Relaxed surfaces of Zn5LiS12Cd4InMg (P2/m)

Miller indices refer to the conventional cell with roughly a = 6.9 Å, b = 4.0 Å, c = 38.7 Å, beta = 89.8°. A slab's termination, or an adsorbate's site, needn't be the most stable one. Unless it was free, the lattice is the bulk crystal's, which may come from another functional.

A (001) slab (8 Cd, 2 In, 2 Li, 2 Mg, 24 S and 10 Zn atoms), relaxed in r2SCAN+rVV10:
48
Lattice="3.9411 0 0 0 6.928 0 0 0 50.0873" pbc="T T F"
S 0 5.663 7.188
S 1.971 2.129 7.344
In 0 3.418 8.067
Mg 1.971 6.714 8.084
S 0 3.433 10.619
S 1.971 6.636 10.564
Cd 0 1.013 11.394
Zn 1.971 4.482 11.404
S 1.971 4.369 13.735
S 0 1.177 13.911
Zn 1.971 2.21 14.646
Cd 0 5.682 14.604
S 1.971 2.142 16.985
S 0 5.834 17.122
Zn 1.971 6.89 17.839
Cd 0 3.431 17.886
S 1.971 6.822 20.175
S 0 3.588 20.406
Cd 0 1.165 21.102
Zn 1.971 4.671 21.093
S 1.971 4.659 23.432
S 0 1.113 23.627
Li 1.971 2.321 24.035
Zn 0 5.779 23.994
Zn 0 1.149 26.093
Li 1.971 4.607 26.052
S 0 5.815 26.46
S 1.971 2.269 26.655
Zn 1.971 2.257 28.994
Cd 0 5.763 28.985
S 0 3.34 29.682
S 1.971 0.106 29.912
Zn 1.971 0.038 32.248
Cd 0 3.497 32.202
S 0 1.094 32.965
S 1.971 4.786 33.102
Zn 1.971 4.718 35.441
Cd 0 1.246 35.483
S 0 5.751 36.176
S 1.971 2.559 36.352
Zn 1.971 2.446 38.683
Cd 0 5.915 38.694
S 1.971 0.292 39.524
S 0 3.495 39.468
Mg 1.971 0.214 42.003
In 0 3.51 42.021
S 1.971 4.799 42.744
S 0 1.265 42.9

A (001) slab (16 Cd, 4 In, 4 Li, 4 Mg, 48 S and 20 Zn atoms), relaxed in r2SCAN+rVV10 with the first 48 atoms held:
96
Lattice="3.9411 0 0 0 6.928 0 0 0 88.7162" pbc="T T F"
Zn 0 1.157 26.094
Li 1.971 4.615 26.051
S 0 5.823 26.46
S 1.971 2.278 26.655
Zn 1.971 2.262 28.994
Cd 0 5.767 28.984
S 0 3.345 29.682
S 1.971 0.111 29.91
Zn 1.971 0.045 32.246
Cd 0 3.506 32.202
S 0 1.101 32.961
S 1.971 4.794 33.103
Zn 1.971 4.728 35.442
Cd 0 1.255 35.478
S 0 5.762 36.177
S 1.971 2.567 36.347
Zn 1.971 2.459 38.678
Cd 0 5.933 38.694
S 1.971 0.308 39.529
S 0 3.509 39.454
Mg 1.971 0.225 42.008
In 0 3.529 42.004
S 1.971 4.808 42.734
S 0 1.287 42.897
S 0 6.023 45.819
S 1.971 2.502 45.982
Mg 1.971 0.157 46.708
In 0 3.781 46.713
S 1.971 0.074 49.187
S 0 3.801 49.262
Cd 0 1.377 50.022
Zn 1.971 4.851 50.039
S 1.971 4.743 52.369
S 0 1.548 52.539
Cd 0 6.056 53.238
Zn 1.971 2.582 53.275
S 1.971 2.516 55.614
S 0 6.209 55.755
Zn 1.971 0.337 56.47
Cd 0 3.804 56.515
S 1.971 0.271 58.806
S 0 3.965 59.034
Cd 0 1.543 59.732
Zn 1.971 5.048 59.722
S 1.971 5.032 62.061
S 0 1.487 62.256
Zn 0 6.153 62.622
Li 1.971 2.695 62.666
S 0 5.663 7.188
S 1.971 2.129 7.344
In 0 3.418 8.067
Mg 1.971 6.714 8.084
S 0 3.433 10.619
S 1.971 6.636 10.564
Cd 0 1.013 11.394
Zn 1.971 4.482 11.404
S 1.971 4.369 13.735
S 0 1.177 13.911
Zn 1.971 2.21 14.646
Cd 0 5.682 14.604
S 1.971 2.142 16.985
S 0 5.834 17.122
Zn 1.971 6.89 17.839
Cd 0 3.431 17.886
S 1.971 6.822 20.175
S 0 3.588 20.406
Cd 0 1.165 21.102
Zn 1.971 4.671 21.093
S 1.971 4.659 23.432
S 0 1.113 23.627
Li 1.971 2.321 24.035
Zn 0 5.779 23.994
Zn 0 1.531 64.722
Li 1.971 4.989 64.681
S 0 6.197 65.089
S 1.971 2.651 65.284
Zn 1.971 2.639 67.623
Cd 0 6.145 67.614
S 0 3.723 68.31
S 1.971 0.488 68.541
Cd 0 3.879 70.831
Zn 1.971 0.421 70.877
S 0 1.476 71.594
S 1.971 5.168 71.731
Cd 0 1.628 74.112
Zn 1.971 5.1 74.07
S 0 6.133 74.805
S 1.971 2.941 74.981
Zn 1.971 2.828 77.312
Cd 0 6.297 77.323
S 0 3.877 78.097
S 1.971 0.674 78.153
Mg 1.971 0.596 80.632
In 0 3.892 80.65
S 1.971 5.181 81.373
S 0 1.647 81.529
